Relaxed point defects in Zn2GeO4 (R-3)

Each is one defect in a periodic cell, named by the atoms that it adds and removes. Nearby atoms may have rearranged, and its site needn't be the most stable one. Unless it was free, the lattice is the bulk crystal's, which may come from another functional.

Ge in place of one O atom (Ge13O47Zn24, charge -2), loosely relaxed in r2SCAN:
84
Lattice="7.1244 -4.1133 6.3435 -7.1244 -4.1133 6.3435 0 -8.2266 -6.3435" pbc="T T T"
O -2.145 -9.771 -2.477
O 2.366 -9.269 -2.466
O -0.259 -5.726 -2.459
Zn 1.676 -5.914 -2.213
O 4.726 -11.223 -0.896
O -4.948 -10.842 -0.924
O 0.205 -2.566 -0.865
Zn 2.89 -8.471 -0.76
O 0.253 -10.781 -0.678
Zn -1.695 -10.496 -0.731
O -2.803 -7.031 -0.723
O 2.893 -6.471 -0.73
Zn -1.178 -5.76 -0.645
O 2.282 -12.324 0.777
Zn 4.218 -12.055 0.787
Ge 1.253 -10.886 0.778
Zn -5.418 -10.041 0.811
O 2.445 -9.563 0.784
O -2.422 -9.507 0.784
O -4.909 -8.188 0.781
Ge -3.172 -7.87 0.79
Ge 0.065 -7.204 0.816
Ge 1.97 -5.907 0.804
O 2.408 -4.159 0.839
Zn 1.203 -2.664 0.804
O 0.21 -10.848 2.207
Zn -1.107 -5.686 2.244
Zn -1.726 -10.474 2.325
O 4.868 -8.383 2.319
O -2.813 -6.943 2.26
O 2.879 -6.546 2.31
Zn -1.198 -13.796 2.383
Ge -4.201 -12.559 2.413
O -2.446 -12.309 2.37
O 4.82 -11.184 2.393
Ge 5.921 -9.786 2.402
Zn 2.908 -8.524 2.366
Zn 5.232 -6.478 2.384
Zn -4.189 -4.518 2.366
O -2.296 -4.092 2.42
O 0.077 -2.571 2.383
Ge -1.694 -2.43 2.402
O -4.871 -10.918 2.451
Zn 1.735 -5.931 3.827
Ge 1.681 -14.129 3.929
O 2.274 -12.469 3.871
O -0.084 -13.955 3.951
Zn 4.175 -12.09 3.958
Zn 1.108 -10.903 3.962
O -2.068 -9.617 4.028
O 2.318 -9.335 4.041
O -4.912 -8.153 4.014
Zn -2.985 -7.88 3.958
Ge -5.972 -6.744 3.976
O 4.986 -5.438 4.017
O -4.876 -5.336 3.987
O 2.458 -4.095 4.014
Ge 4.208 -3.85 3.985
Zn 1.196 -2.638 3.96
O -0.199 -5.569 4.094
O -2.307 -12.296 5.483
O -0.026 -10.878 5.491
Ge -1.819 -10.587 5.504
Ge 2.912 -8.537 5.511
O 4.674 -8.337 5.512
O -2.371 -6.898 5.529
O 2.284 -6.863 5.48
Ge -1.211 -5.544 5.536
Zn -1.141 -13.81 5.57
Zn 5.367 -6.523 5.567
Zn -4.2 -4.445 5.561
O -2.279 -4.128 5.605
O -1.921 -9.651 7.009
O 2.269 -9.265 6.992
O -0.258 -5.691 7.029
Zn 0.982 -10.779 7.121
Zn -2.812 -7.916 7.128
Zn 1.7 -5.957 7.089
O -0.239 -14.036 7.264
O 4.915 -5.683 7.282
O -4.758 -5.169 7.293
O 2.157 -6.774 8.809
O 0.15 -10.777 8.874
O -2.415 -7.11 8.86

Ge in place of one O atom (Ge13O47Zn24, charge +3, atomic moments summing to 0.7 μB), loosely relaxed in r2SCAN:
84
Lattice="7.1244 -4.1133 6.3435 -7.1244 -4.1133 6.3435 0 -8.2266 -6.3435" pbc="T T T"
O -2.018 -9.588 -2.491
O 2.401 -9.282 -2.525
Zn 1.151 -10.72 -2.405
O -0.269 -5.766 -2.428
O 4.683 -11.183 -0.974
O -4.868 -10.807 -0.9
O 0.188 -2.566 -0.922
Zn -1.703 -10.59 -0.826
Zn 2.879 -8.553 -0.786
O 0.24 -10.849 -0.717
O 2.074 -6.755 -0.698
Zn -1.118 -5.652 -0.669
O -2.378 -7.133 -0.624
O 2.296 -12.281 0.714
O 2.276 -4.166 0.69
Zn 4.209 -11.922 0.762
Ge 1.181 -10.907 0.776
Zn -5.389 -10.005 0.797
O -2.205 -9.641 0.775
O 2.223 -9.45 0.81
Ge -2.927 -8.028 0.782
Ge 1.921 -5.887 0.823
Zn 1.157 -2.558 0.757
O -4.659 -8.185 0.938
O 0.008 -5.964 1.09
Ge -4.162 -12.596 2.348
O -2.411 -12.436 2.259
O 0.211 -10.884 2.254
O -2.143 -7.271 2.271
O -2.404 -3.861 2.282
Ge -1.776 -2.204 2.341
O -4.782 -10.939 2.376
O 4.606 -10.878 2.386
Zn -1.75 -10.635 2.391
Ge 5.961 -9.661 2.414
Zn 3.198 -9.168 2.423
O 4.885 -8.252 2.403
Zn 5.415 -6.391 2.386
Zn -0.711 -4.684 2.415
Zn -4.266 -4.396 2.409
O -0.013 -2.767 2.353
Ge -0.269 -7.496 2.469
O 2.403 -4.002 3.759
Zn -5.44 -10.032 3.938
O -0.165 -5.887 3.928
Ge 4.184 -3.81 3.913
Ge 1.722 -14.038 4.002
O -0.043 -13.873 3.959
O 2.339 -12.382 4.038
Zn 4.221 -11.961 3.984
Zn 1.088 -10.89 4.003
O -4.899 -8.179 3.957
Zn -3.015 -7.974 3.976
Ge -5.929 -6.741 3.965
O 4.628 -5.538 3.959
O -4.761 -5.406 3.965
O -2.153 -9.745 4.08
O 2.367 -9.354 4.135
Zn 1.902 -5.719 4.256
O -2.218 -4.228 5.272
Zn -1.151 -13.801 5.544
O -2.358 -12.286 5.518
O -2.29 -7.044 5.496
Zn 5.366 -6.439 5.515
Ge -1.212 -5.658 5.466
Zn -4.172 -4.421 5.52
O 0.021 -10.803 5.613
Ge -1.744 -10.634 5.565
Ge 2.99 -8.549 5.587
O 4.745 -8.289 5.587
O 2.305 -6.897 5.626
O -0.233 -5.664 6.925
O -2.372 -9.814 7.017
O 2.438 -9.342 7.057
Zn -2.916 -7.905 7.098
Zn 1.176 -10.834 7.155
Zn 1.693 -5.901 7.196
O 5.065 -5.445 7.197
O -4.723 -5.202 7.228
O -0.22 -13.932 7.277
Zn -1.118 -5.643 8.694
O 0.215 -10.752 8.845
O -2.305 -7.207 8.783
O 2.236 -6.648 8.874

Ge in place of one O atom (Ge13O47Zn24, charge -1, atomic moments summing to 0.6 μB), loosely relaxed in r2SCAN:
84
Lattice="7.1244 -4.1133 6.3435 -7.1244 -4.1133 6.3435 0 -8.2266 -6.3435" pbc="T T T"
O -2.132 -9.759 -2.478
O 2.377 -9.273 -2.479
O -0.272 -5.767 -2.364
Zn 1.693 -5.923 -2.275
O 4.718 -11.202 -0.893
O -4.961 -10.852 -0.935
O 0.205 -2.61 -0.87
Zn 2.94 -8.508 -0.781
O 0.258 -10.764 -0.679
Zn -1.696 -10.528 -0.747
O -2.713 -7.07 -0.704
O 2.786 -6.522 -0.743
Zn -1.259 -5.652 -0.586
O 2.288 -12.293 0.794
Zn 4.222 -12.029 0.797
Ge 1.25 -10.865 0.782
Zn -5.417 -10.052 0.793
O -2.409 -9.556 0.777
O 2.418 -9.518 0.791
O -4.871 -8.204 0.788
Ge -3.136 -7.917 0.791
Ge 0.032 -7.251 0.795
Ge 1.982 -5.934 0.807
O 2.392 -4.188 0.836
Zn 1.2 -2.671 0.805
O 0.211 -10.814 2.214
Zn -1.204 -5.613 2.171
O -2.443 -12.33 2.344
Zn -1.737 -10.505 2.336
O -2.714 -7.015 2.263
O 2.798 -6.583 2.331
Zn -1.181 -13.804 2.353
Ge -4.195 -12.579 2.391
O 4.808 -11.154 2.41
O -4.87 -10.941 2.421
Zn 2.964 -8.559 2.392
O 4.901 -8.369 2.402
Zn 5.278 -6.473 2.4
Zn -4.242 -4.463 2.381
O -2.346 -4.048 2.384
O 0.07 -2.61 2.381
Ge -1.696 -2.404 2.393
Ge 5.939 -9.785 2.461
Ge 1.667 -14.109 3.938
O 2.279 -12.456 3.905
Zn 1.751 -5.894 3.871
O -0.097 -13.924 3.953
Zn 4.177 -12.091 3.961
Zn 1.118 -10.891 3.956
O -2.081 -9.655 4.044
O -4.908 -8.167 3.994
Zn -2.985 -7.913 3.967
Ge -5.962 -6.754 3.978
O -0.228 -5.652 3.984
O 4.964 -5.424 4.007
O -4.869 -5.348 3.984
O 2.456 -4.071 4.016
Ge 4.208 -3.824 3.981
Zn 1.191 -2.613 3.956
O 2.32 -9.325 4.059
O -2.279 -12.283 5.521
O 0.021 -10.849 5.515
Ge -1.756 -10.591 5.521
Ge 2.88 -8.506 5.528
O 4.638 -8.275 5.519
O -2.36 -6.929 5.517
O 2.237 -6.848 5.503
Ge -1.21 -5.574 5.466
O -2.27 -4.154 5.508
Zn -1.127 -13.816 5.593
Zn 5.379 -6.474 5.564
Zn -4.193 -4.449 5.554
O -1.982 -9.675 7.02
O 2.297 -9.275 7.008
O -0.265 -5.658 6.968
Zn 1.034 -10.798 7.141
Zn -2.828 -7.911 7.124
Zn 1.686 -5.912 7.099
O -0.233 -14.008 7.312
O 4.935 -5.644 7.277
O -4.75 -5.193 7.275
O -2.415 -7.102 8.847
O 2.129 -6.742 8.807
O 0.168 -10.786 8.873

Ge in place of one Zn atom (Ge13O48Zn23, charge +2), loosely relaxed in r2SCAN:
84
Lattice="7.1244 -4.1133 6.3435 -7.1244 -4.1133 6.3435 0 -8.2266 -6.3435" pbc="T T T"
O -2.102 -9.781 -2.495
O 2.253 -9.225 -2.471
O -0.141 -5.702 -2.485
O 4.694 -11.186 -0.902
O -5.011 -10.868 -0.927
O 0.239 -2.67 -0.927
Zn -1.674 -10.582 -0.779
Zn 2.893 -8.586 -0.775
O 2.049 -6.622 -0.827
O 0.264 -10.827 -0.664
O -2.351 -7.195 -0.68
Zn -1.235 -5.615 -0.725
Zn -5.376 -9.959 0.725
O 2.375 -4.144 0.661
Zn 4.239 -12.037 0.802
Ge 1.224 -10.881 0.813
O -2.332 -9.659 0.794
O 2.281 -9.443 0.809
Ge -2.919 -7.984 0.795
Ge 1.7 -5.757 0.787
O -0.054 -5.625 0.785
Zn 1.173 -2.596 0.8
O 2.314 -12.268 0.853
O -4.675 -8.177 0.866
O 2.243 -6.679 2.18
O 0.216 -10.831 2.271
Ge 5.909 -9.703 2.348
O -2.359 -7.147 2.253
O -2.351 -4.046 2.329
Zn -1.179 -13.792 2.375
Ge -4.228 -12.596 2.423
O -2.502 -12.339 2.402
O 4.87 -11.115 2.408
Zn -1.706 -10.549 2.39
Zn 2.911 -8.544 2.391
Zn 5.426 -6.448 2.391
Zn -1.167 -5.573 2.389
Zn -4.244 -4.411 2.383
O 0.084 -2.69 2.375
Ge -1.673 -2.415 2.37
O -4.925 -10.855 2.531
O 4.86 -8.308 2.458
O -4.873 -8.294 3.933
Ge -5.924 -6.764 3.949
Zn 1.739 -5.892 3.945
O 2.464 -4.091 3.93
Ge 1.674 -14.063 3.957
O -0.082 -13.793 3.963
O 2.36 -12.436 4.026
Zn 4.26 -12.103 3.96
Zn 1.181 -10.891 3.967
Ge -5.478 -9.961 3.961
Zn -2.824 -7.904 3.963
O -4.703 -5.497 3.958
O 4.944 -5.445 3.965
Ge 4.21 -3.827 3.972
Zn 1.167 -2.662 3.971
O -2.28 -9.78 4.105
O 2.36 -9.315 4.083
O -0.211 -5.661 4.08
Zn -1.172 -13.791 5.546
O 0.046 -10.832 5.537
Ge 2.923 -8.476 5.539
O 4.684 -8.265 5.483
O 2.303 -6.814 5.543
Ge -1.211 -5.581 5.543
Zn -4.21 -4.434 5.532
O -2.297 -4.19 5.531
O -2.378 -12.255 5.611
Ge -1.708 -10.619 5.563
O -2.327 -6.971 5.55
Zn 5.394 -6.456 5.551
O -2.159 -9.755 7.036
O 2.391 -9.293 7.01
O -0.251 -5.638 7.023
Zn 1.185 -10.821 7.093
Zn 1.697 -5.883 7.132
Zn -2.822 -7.922 7.155
O -0.194 -13.855 7.264
O 5.01 -5.615 7.259
O -4.864 -5.06 7.281
O 0.257 -10.871 8.819
O -2.431 -7.077 8.847
O 2.1 -6.732 8.842

Ge in place of one Zn atom (Ge13O48Zn23, charge +1, atomic moments summing to 0.7 μB), loosely relaxed in r2SCAN:
84
Lattice="7.1244 -4.1133 6.3435 -7.1244 -4.1133 6.3435 0 -8.2266 -6.3435" pbc="T T T"
O -2.109 -9.771 -2.495
O 2.289 -9.254 -2.483
O -0.159 -5.686 -2.486
O 4.694 -11.184 -0.902
O -5 -10.862 -0.931
O 0.226 -2.654 -0.925
Zn -1.68 -10.576 -0.782
Zn 2.892 -8.573 -0.782
O 2.067 -6.659 -0.771
O 0.258 -10.83 -0.667
O -2.348 -7.183 -0.684
Zn -1.205 -5.611 -0.737
Zn -5.374 -9.966 0.735
O 2.371 -4.166 0.701
O 2.31 -12.271 0.845
Zn 4.235 -12.033 0.8
Ge 1.223 -10.881 0.809
O -2.313 -9.644 0.792
O 2.284 -9.451 0.804
O -4.672 -8.174 0.844
Ge -2.916 -7.974 0.791
Ge 1.703 -5.788 0.81
O -0.055 -5.623 0.802
Zn 1.164 -2.632 0.798
O 2.233 -6.689 2.23
O 0.216 -10.833 2.268
O -2.363 -7.137 2.251
O -2.357 -4.04 2.335
Zn -1.176 -13.799 2.378
Ge -4.218 -12.612 2.398
O -2.484 -12.351 2.391
O 4.855 -11.104 2.395
Zn -1.714 -10.555 2.388
Ge 5.91 -9.692 2.352
Zn 2.907 -8.545 2.388
O 4.848 -8.297 2.437
Zn 5.418 -6.442 2.391
Zn -1.169 -5.567 2.39
Zn -4.25 -4.41 2.384
O 0.075 -2.686 2.38
Ge -1.679 -2.41 2.372
O -4.909 -10.893 2.462
O -4.868 -8.265 3.938
Ge 1.68 -14.061 3.957
O -0.077 -13.798 3.963
O 2.363 -12.433 4.012
Zn 4.262 -12.084 3.956
Zn 1.179 -10.891 3.966
Ge -5.455 -9.988 3.958
Zn -2.854 -7.894 3.958
Ge -5.928 -6.759 3.952
Zn 1.729 -5.887 3.962
O -4.726 -5.466 3.958
O 4.937 -5.443 3.97
O 2.461 -4.088 3.952
Ge 4.206 -3.825 3.974
Zn 1.169 -2.654 3.968
O -2.256 -9.761 4.098
O 2.363 -9.32 4.086
O -0.219 -5.65 4.087
Zn -1.171 -13.789 5.546
O 0.052 -10.83 5.537
Ge 2.927 -8.482 5.541
O 4.685 -8.269 5.493
Ge -1.22 -5.578 5.548
Zn -4.219 -4.436 5.538
O -2.302 -4.184 5.533
O -2.369 -12.252 5.598
Ge -1.705 -10.614 5.557
O -2.33 -6.97 5.551
O 2.303 -6.819 5.551
Zn 5.387 -6.459 5.553
O -2.146 -9.746 7.031
O 2.389 -9.293 7.013
O -0.251 -5.643 7.022
Zn 1.182 -10.824 7.1
Zn 1.697 -5.884 7.132
Zn -2.838 -7.922 7.153
O -0.2 -13.849 7.256
O 4.999 -5.614 7.261
O -4.831 -5.131 7.267
O 0.25 -10.842 8.818
O -2.422 -7.089 8.847
O 2.104 -6.726 8.838
